Relaxed structures: amorphous B50Y32Al18 oxide

A learned potential made each cell by melting and quenching, and DFT then relaxed it at 0 K.

A cell of the glass, with its volume free (Al7B20O60Y13), relaxed in r2SCAN+rVV10:
100
Lattice="10.6053 0 0 0 10.6053 0 0 0 10.6053" pbc="T T T"
O 8.938 0.011 0.091
O 5.326 0.66 0.228
Al 9.77 7.322 0.19
O 9.559 2.865 0.515
O 4.542 4.255 0.925
Y 7.739 5.053 0.884
O 6.687 3.096 0.99
O 0.808 0.904 1.053
B 8.451 9.859 1.149
B 1.969 0.249 1.201
B 4.463 0.268 1.197
O 3.62 7.25 1.172
O 8.665 8.496 1.199
O 2.069 9.468 1.231
O 3.193 0.952 1.289
B 5.392 3.29 1.42
O 9.633 6.041 1.396
Al 4.629 5.913 1.644
O 6.295 6.488 1.652
O 1.135 3.887 1.812
Al 0.173 2.333 1.931
O 4.642 9.804 2.096
O 7.627 10.479 2.06
Al 3.304 8.611 2.186
Al 0.342 5.372 2.324
O 5.051 2.523 2.483
Y 2.965 3.136 2.774
Y 6.955 8.273 2.842
O 1.312 6.675 2.892
O 9.366 2.461 3.068
O 7.733 4.135 3.156
O 3.966 5.318 3.15
O 1.339 1.793 3.417
Y 7.028 1.95 3.423
B 9.027 3.789 3.351
O 9.994 4.72 3.676
O 2.617 8.413 3.775
B 1.577 7.473 3.963
O 5.233 7.951 4.236
O 8.219 7.109 4.301
O 5.23 0.912 4.527
B 3.978 5.076 4.489
O 7.973 9.386 4.786
Al 0.883 0.981 4.873
O 3.42 3.872 4.852
Y 3.969 9.812 5.017
B 8.724 10.548 5.031
O 10.088 10.467 4.977
O 0.896 7.418 5.138
B 8.452 8.117 5.185
O 8.06 1.077 5.263
B 5.295 7.073 5.324
O 6.181 2.868 5.445
O 4.471 5.935 5.424
B 5.211 1.899 5.504
Y 9.762 5.828 5.643
O 1.977 10.419 5.555
O 9.375 3.539 6.026
O 0.937 4.46 6.027
B 0.121 3.372 6.063
O 0.767 2.149 6.2
O 9.214 7.96 6.289
O 6.068 7.347 6.37
O 4.309 1.798 6.532
Y 0.509 9.109 6.598
Y 2.711 3.381 6.901
Y 7.743 2.47 6.982
O 4.286 9.578 7.115
O 8.193 5.647 7.469
O 2.236 8.39 7.781
B 3.359 9.14 8.015
O 9.15 10.074 8.011
O 10.447 5.684 8.125
O 7.023 0.543 8.179
O 4.354 4.417 8.347
B 7.772 9.955 8.275
O 2.201 5.247 8.407
B 9.079 5.895 8.44
Y 6.431 6.954 8.387
Y 4.638 0.792 8.542
O 2.686 1.904 8.627
B 3.568 5.536 8.683
O 5.981 2.756 8.785
O 7.201 8.872 8.81
O 0.878 0.377 8.852
O 8.856 2.63 8.921
B 1.393 1.635 8.962
B 5.603 4.055 8.966
B 0.968 5.684 8.953
O 4.071 6.688 9.082
O 3.587 9.586 9.313
O 0.609 2.724 9.352
Al 10.128 10.131 9.497
O 6.371 4.99 9.557
O 8.676 6.431 9.652
B 9.902 2.759 9.791
O 0.083 8.563 9.952
Y 2.299 7.989 10.081
O 0.908 6.196 10.185
Y 7.377 1.55 10.299

A cell of the glass, with its volume free (Al7B20O60Y13), relaxed in r2SCAN+rVV10:
100
Lattice="10.7166 0 0 0 10.7166 0 0 0 10.7166" pbc="T T T"
B 8.108 7.212 0.019
O 2.021 7.786 0.061
O 8.136 0.517 0.191
B 0.403 10.192 0.155
O 3.823 10.301 0.242
O 0.677 0.786 0.451
B 6.743 8.975 0.709
O 7.857 8.203 0.925
O 3.064 4.065 0.98
B 1.146 8.069 1.008
O 0.447 9.232 1.162
B 8.329 1.042 1.379
B 3.551 2.921 1.541
O 9.392 4.89 1.501
Y 0.851 4.708 1.63
O 6.208 9.694 1.728
O 2.702 1.884 1.795
O 7.449 2.047 1.821
O 4.874 2.647 1.893
O 0.883 7.05 1.968
Al 1.036 1.313 2.112
O 9.354 0.687 2.302
Y 3.83 0.023 2.352
O 0.376 2.827 2.734
Al 6.324 2.969 2.796
O 3.639 8.719 2.946
Al 8.602 5.128 3.04
O 6.975 4.483 3.278
B 0.973 6.927 3.347
O 1.648 0.219 3.36
Al 6.651 9.573 3.414
B 3.097 7.693 3.548
B 9.05 0.505 3.623
O 8.485 6.776 3.618
O 5.478 0.15 3.825
O 0.608 5.733 3.823
O 3.546 6.44 3.753
O 1.67 7.905 4.073
O 8.13 10.329 4.073
O 6.571 8.098 4.234
Al 10.358 2.853 4.311
B 7.474 7.129 4.433
O 6.221 2.298 4.456
O 9.679 1.245 4.604
O 9.248 4.194 4.566
B 5.974 0.99 4.798
Y 1.562 9.953 5.259
O 3.224 3.039 5.392
Al 3.899 6.058 5.402
O 0.861 3.144 5.537
O 7.266 6.377 5.638
Y 7.116 4.078 5.678
O 4.913 4.647 5.679
B 2.026 2.466 5.804
O 6.213 0.504 6.024
Y 0.22 5.436 6.037
O 3.583 9.734 6.138
B 4.174 3.607 6.222
O 4.385 7.472 6.221
O 2.064 1.243 6.405
O 2.462 5.588 6.372
Y 8.527 0.255 6.478
O 9.365 6.908 6.63
B 8.16 6.282 6.725
B 4.345 8.719 6.671
O 10.672 10.029 6.732
O 7.925 2.48 6.884
Y 4.438 0.824 7.398
O 1.192 7.217 7.444
O 4.467 3.119 7.452
B 2.283 6.406 7.53
O 7.852 5.313 7.613
O 8.049 9.292 7.818
O 5.005 9.036 7.882
O 10.575 4.456 8.008
O 9.574 1.464 8.096
B 8.552 2.371 8.1
Y 10.088 8.373 8.186
Y 0.894 0.921 8.412
O 3.098 6.217 8.594
Al 6.555 9.598 8.631
O 6.222 0.587 8.689
O 1.766 3.109 8.703
O 2.929 0.104 8.876
B 0.757 3.995 8.941
O 8.14 2.964 9.255
Y 3.71 4.194 9.531
O 0.206 9.852 9.574
Y 9.034 4.88 9.741
O 9.178 7.16 9.909
Y 3.897 8.086 9.851
B 3.608 0.541 10.009
O 4.157 1.812 9.988
O 0.515 4.464 10.221
O 6.145 8.876 10.185
O 5.88 4.173 10.297
Y 6.467 1.96 10.354
B 5.978 5.524 10.533
O 4.86 6.265 10.516
O 7.272 6.069 10.663

A cell of the glass, with its volume free (Al7B20O60Y13), relaxed in r2SCAN+rVV10:
100
Lattice="10.2915 0 0 0 10.2915 0 0 0 10.2915" pbc="T T T"
B 3.992 1.183 0.042
O 2.595 0.847 0.149
O 10.131 4.794 0.059
B 2.055 9.679 0.195
O 1.362 3.056 0.439
O 7.944 2.862 0.547
B 10.133 0.459 0.619
B 7.183 4.094 0.594
O 3.028 8.798 0.698
O 7.917 8.353 0.905
O 1.773 6.438 0.972
O 4.901 1.061 1.125
O 5.757 3.927 1.1
O 0.836 9.888 1.082
O 9.861 7.191 1.179
Y 7.152 0.177 1.452
O 7.893 5.069 1.496
B 0.59 6.301 1.609
O 9.275 0.827 1.672
Y 3.726 7.073 1.792
B 8.928 8.03 1.757
Y 9.675 3.484 1.88
Al 5.085 2.591 2.001
O 0.343 5.472 2.663
O 6.472 1.905 2.839
O 5.655 6.343 2.898
Al 7.078 5.256 3.03
O 3.143 5.315 3.06
O 9.031 8.505 3.054
O 3.894 2.993 3.208
O 6.514 9.139 3.282
Y 0.294 10.221 3.396
O 0.432 2.22 3.531
O 1.939 8.101 3.482
O 4.212 8.761 3.528
B 2.837 9.109 3.648
B 7.458 2.25 3.718
B 3.279 4.147 3.714
O 2.494 0.116 3.78
O 7.819 3.609 3.754
B 5.334 9.528 3.871
O 8.004 6.261 4.132
Al 7.655 8.01 4.214
O 8.043 1.214 4.391
Y 1.402 6.095 4.528
Al 5.194 6.469 4.595
O 5.309 0.292 4.729
B 0.532 2.758 4.778
O 2.711 4.016 4.973
O 5.639 4.826 5.037
Y 3.349 1.684 5.14
O 0.084 4.034 5.064
O 3.625 6.717 5.328
O 6.219 7.603 5.44
O 0.154 9.587 5.572
Al 6.902 0.454 5.688
O 8.054 9.186 5.654
O 1.145 2.049 5.824
Y 8.365 4.74 5.843
O 10.038 6.387 6.056
B 9.256 9.809 6.157
B 5.267 4.355 6.3
O 4.831 2.889 6.429
B 3.384 6.046 6.486
O 7.113 1.96 6.586
O 3.118 0.165 6.717
O 2.131 6.118 6.971
Al 6.824 8.112 7.037
B 6.107 2.719 7.147
O 4.324 5.207 7.089
O 6.029 9.752 7.085
O 9.094 0.31 7.235
Y 1.218 3.974 7.196
O 6.437 4.172 7.186
B 9.572 6.865 7.228
O 8.165 6.927 7.319
Y 1.059 0.393 7.608
O 9.405 3.803 7.603
Al 4.334 9.726 7.655
O 4.013 8.064 8.173
O 10.197 7.071 8.417
O 1.83 2.252 8.499
O 5.991 2.308 8.597
Y 8.449 2.175 8.691
O 6.253 7.501 8.683
B 4.934 7.376 8.952
O 4.641 0.441 9.146
B 5.941 0.986 9.07
Y 2.035 7.144 9.131
O 1.637 9.302 9.145
O 1.971 4.799 9.196
Y 4.933 4.352 9.261
O 7.032 0.429 9.564
O 7.066 4.74 9.599
O 10.005 0.932 9.666
Y 8.393 6.458 9.775
B 2.246 2.26 9.858
O 4.403 6.495 9.888
O 3.705 2.625 10.027
B 1.078 4.288 10.088

A cell of the glass, with its volume free (Al8B20O60Y12), relaxed in r2SCAN+rVV10:
100
Lattice="10.5097 0 0 0 10.5097 0 0 0 10.5097" pbc="T T T"
O 8.711 1.765 0.041
O 1.07 1.991 0.022
O 5.394 7.068 0.029
O 9.258 4.208 0.363
O 9.072 9.003 0.784
B 1.869 1.227 0.907
O 3.635 4.231 0.938
O 1.6 10.381 1.018
O 5.89 9.488 1.169
Y 1.245 3.849 1.72
O 7.301 6.494 1.714
O 2.562 1.885 1.821
B 9.612 8.302 1.797
O 0.483 8.144 1.872
Y 5.071 7.551 2.07
B 1.479 7.186 2.152
O 2.733 7.821 2.235
B 3.895 4.455 2.279
O 1.254 5.901 2.343
Al 2.369 9.562 2.484
Al 5.745 10.471 2.617
O 4.661 5.454 2.741
B 8.086 6.56 2.819
O 3.986 10.196 2.811
O 7.551 0.196 2.913
O 10.481 2.606 2.866
O 8.905 7.769 2.919
O 3.069 3.833 3.204
O 5.431 1.697 3.339
B 8.232 1.22 3.461
O 6.073 8.783 3.748
O 7.675 2.442 3.757
O 8.112 5.67 3.815
Y 3.12 1.541 3.944
B 10.49 1.825 3.937
O 9.457 0.865 4.044
O 1.752 10.07 4.049
B 6.342 2.351 4.107
Y 8.202 9.234 4.715
Y 3.361 5.456 4.751
B 5.333 8.343 4.833
O 0.957 1.955 4.935
O 1.704 7.114 5.012
O 4.928 7.063 4.969
O 1.224 4.84 5.175
B 0.787 6.147 5.316
O 6.048 2.882 5.366
Al 8.669 5.24 5.397
O 6.837 0.284 5.712
O 3.698 3.233 5.739
O 10.009 6.394 5.743
O 4.957 9.295 5.749
B 5.529 0.062 5.771
O 4.536 1.03 5.78
O 9.421 3.652 5.777
Al 0.621 3.359 5.95
Y 1.421 9.119 6.017
B 4.835 2.423 6.106
O 7.617 7.75 6.095
O 9.77 9.457 6.387
O 7.52 5.034 6.729
Y 7.783 2.791 6.978
O 3.404 5.466 7.044
Y 6.024 6.588 7.07
O 8.983 1.059 7.293
O 1.593 3.243 7.407
O 3.022 9.878 7.408
B 9.237 10.286 7.413
Al 3.38 3.734 7.507
O 4.998 2.551 7.576
O 1.201 7.527 7.685
Y 9.329 7.455 7.701
O 4.178 7.876 7.757
B 4.219 9.231 7.794
Al 2.731 6.791 8.077
O 1.043 0.066 8.383
B 2.383 0.173 8.403
O 5.193 9.971 8.398
O 8.944 9.575 8.603
O 9.912 3.091 8.839
O 7.318 7.301 8.756
Al 4.914 1.294 9.01
O 5.339 5.357 8.994
Al 1.185 3.222 9.145
O 3.175 0.893 9.202
O 3.045 3.555 9.282
O 7.557 3.231 9.375
O 6.674 0.954 9.505
O 9.47 6.13 9.539
B 4.584 6.27 9.735
O 3.246 6.437 9.699
B 7.502 1.913 9.88
B 9.054 3.13 9.917
Y 6.877 9.143 9.855
O 0.913 4.768 10.095
B 10.112 5.115 10.118
Y 10.259 0.074 10.151
Y 7.256 5.618 10.184
O 4.906 2.52 10.344
B 3.924 3.41 10.358

A cell of the glass, with its volume free (Al7B20O60Y13), relaxed in r2SCAN+rVV10:
100
Lattice="10.7999 0 0 0 10.7999 0 0 0 10.7999" pbc="T T T"
O 10.443 5.675 0.25
O 8.153 9.609 0.372
O 1.039 0.699 0.492
O 6.263 3.25 0.482
B 2.579 7.113 0.64
O 2.754 3.897 0.8
O 10.536 3.325 0.851
B 9.982 4.563 0.911
O 1.697 8.108 0.918
B 7.685 8.509 1.113
O 8.224 7.306 1.233
O 5.477 0.498 1.43
B 3.356 4.907 1.433
Al 4.158 10.185 1.379
Y 6.867 5.339 1.524
Y 4.431 2.437 1.598
O 2.772 6.175 1.682
O 8.931 4.694 1.838
Y 10.516 7.362 1.767
O 6.521 8.877 1.764
O 4.63 4.753 1.971
Al 1.358 0.468 2.155
O 9.421 0.717 2.323
O 3.087 0.355 2.437
B 5.555 8.134 2.442
O 4.345 8.78 2.494
Y 7.244 0.261 2.576
O 0.362 9.873 2.624
B 9.864 10.296 2.745
O 5.788 6.901 2.913
Y 9.706 2.871 2.959
O 0.942 1.836 3.169
O 7.459 2.408 3.203
O 8.933 9.42 3.269
O 2.738 4.259 3.719
O 5.162 2.06 3.77
O 10.233 7.194 3.769
B 6.328 2.814 3.916
O 0.286 4.43 3.904
Y 3.871 6.091 3.882
B 1.569 4.255 4.385
B 0.879 1.537 4.519
O 6.408 10.468 4.54
Y 4.103 0.133 4.554
O 6.395 3.956 4.649
O 2.004 7.06 4.778
Al 9.508 8.486 4.789
O 10.408 1.815 5.034
B 1.744 8.361 5.126
O 1.909 1.038 5.18
O 2.758 9.275 5.256
B 7.028 9.628 5.436
Y 0.02 6.077 5.523
O 0.444 8.755 5.562
O 1.608 4.342 5.797
O 8.845 7.066 5.773
O 8.433 9.708 5.772
O 6.362 8.577 5.947
O 4.269 5.551 6.072
B 9.733 1.548 6.266
O 8.716 2.384 6.531
O 3.955 0.613 6.714
Y 7.1 3.783 6.686
Al 3.053 4.46 6.781
Al 7.498 7.52 6.781
O 6.407 6.102 6.911
B 5.054 6.357 6.938
Y 1.729 10.466 6.926
O 10.165 0.448 6.994
B 4.453 1.818 7.079
O 3.785 2.982 7.2
O 5.868 1.892 7.286
Al 8.811 10.097 7.681
O 4.502 7.239 7.77
O 7.269 0.065 7.887
O 0.1 6.053 7.872
O 2.392 5.56 8.048
O 8.405 8.3 8.122
O 8.312 4.985 8.217
B 6.582 1.112 8.256
B 1.028 5.12 8.255
O 1.907 8.608 8.288
Al 2.969 7.235 8.563
O 0.831 3.88 8.679
O 2.191 0.571 8.936
O 6.425 3.854 8.983
B 7.338 4.898 9.167
Y 9.344 6.642 9.311
O 9.637 10.33 9.334
O 6.512 1.57 9.566
B 3.191 0.567 9.917
B 6.36 2.858 9.996
Y 1.198 9.617 10.124
O 7.336 5.74 10.214
Y 1.431 2.655 10.32
O 3.214 6.948 10.274
B 9.245 9.499 10.317
O 3.611 1.754 10.395
O 3.467 10.138 10.544
O 10.11 8.44 10.567

A cell of the glass, with its volume free (Al7B20O60Y13), relaxed in r2SCAN+rVV10:
100
Lattice="10.5409 0 0 0 10.5409 0 0 0 10.5409" pbc="T T T"
Al 4.985 5.418 0.024
O 1.485 9.833 0.129
O 0.084 1.583 0.382
Y 1.503 5.666 0.355
B 9.845 2.721 0.53
O 7.901 10.474 0.542
O 6.493 5.588 0.87
Y 2.287 0.898 1.214
Al 7.467 7.029 1.174
Y 6.877 3.386 1.287
O 3.715 5.69 1.271
Y 4.33 7.996 1.632
O 9.061 2.915 1.668
O 9.444 9.197 1.72
O 4.332 10.336 1.727
B 8.359 10.058 1.771
O 5.815 1.582 1.911
O 0.917 4.366 2.125
O 0.753 7.084 2.082
O 6.511 8.203 2.059
O 2.841 3.031 2.317
O 8.738 6.497 2.277
B 5.117 0.635 2.575
B 1.504 3.234 2.565
Al 3.746 4.553 2.699
B 1.441 7.929 2.945
Al 9.735 7.877 2.875
O 2.659 8.433 2.854
O 5.404 4.116 3.02
O 7.92 10.537 2.991
O 0.705 2.239 3.128
Y 9.618 4.734 3.327
O 2.167 0.442 3.472
O 7.617 3.668 3.53
B 1.014 1.018 3.83
O 5.187 0.352 3.908
O 0.601 8.393 3.937
B 6.31 3.794 4.001
O 3.073 5.402 3.999
Y 8.77 1.687 4.097
O 4.759 7.805 4.09
Y 6.607 8.941 4.182
O 8.689 8.24 4.476
O 0.021 0.529 4.608
Y 3.353 9.615 4.826
O 9.588 6.137 4.933
Al 3.931 6.537 4.947
B 8.49 6.91 5.03
O 10.042 3.338 5.162
O 6.05 3.494 5.282
O 7.253 6.628 5.485
O 2.742 7.53 5.839
Y 10.448 9.096 5.932
O 7.899 0.981 6.014
O 5.542 9.706 6.06
O 3.433 1.008 6.159
Y 5.503 1.563 6.288
O 4.601 5.605 6.328
B 9.985 3.735 6.444
O 1.798 9.971 6.489
B 2.044 6.919 6.839
B 2.313 0.647 6.885
O 8.835 4.202 7.043
B 3.562 4.981 6.996
Y 6.717 5.038 6.983
B 8.552 0.758 7.211
O 3.496 3.658 7.244
O 0.83 7.429 7.212
O 2.483 5.759 7.43
B 5.694 9.515 7.407
O 0.445 3.771 7.451
O 9.401 10.271 7.47
O 6.459 2.941 7.816
O 1.773 1.401 7.873
O 5.693 8.211 7.86
Al 1.991 3.116 8.049
O 9.177 7.496 8.051
O 5.813 0.102 8.177
O 8.389 1.554 8.348
B 0.024 7.267 8.448
Al 9.611 4.641 8.647
B 7.238 2.288 8.711
O 8.002 5.612 8.878
O 0.178 5.992 9.117
B 8.345 6.948 9.053
B 5.255 7.779 9.098
O 5.024 6.42 9.171
O 0.398 8.374 9.351
O 2.461 3.618 9.749
Y 9.787 10.309 9.858
O 6.956 2.215 10.02
B 3.681 2.975 10.117
O 9.83 3.714 10.116
O 5.09 8.642 10.134
O 3.744 1.62 10.238
O 8.032 7.656 10.153
B 1.528 8.572 10.162
Y 5.741 0.31 10.435
O 4.787 3.721 10.408
O 2.431 7.617 10.441
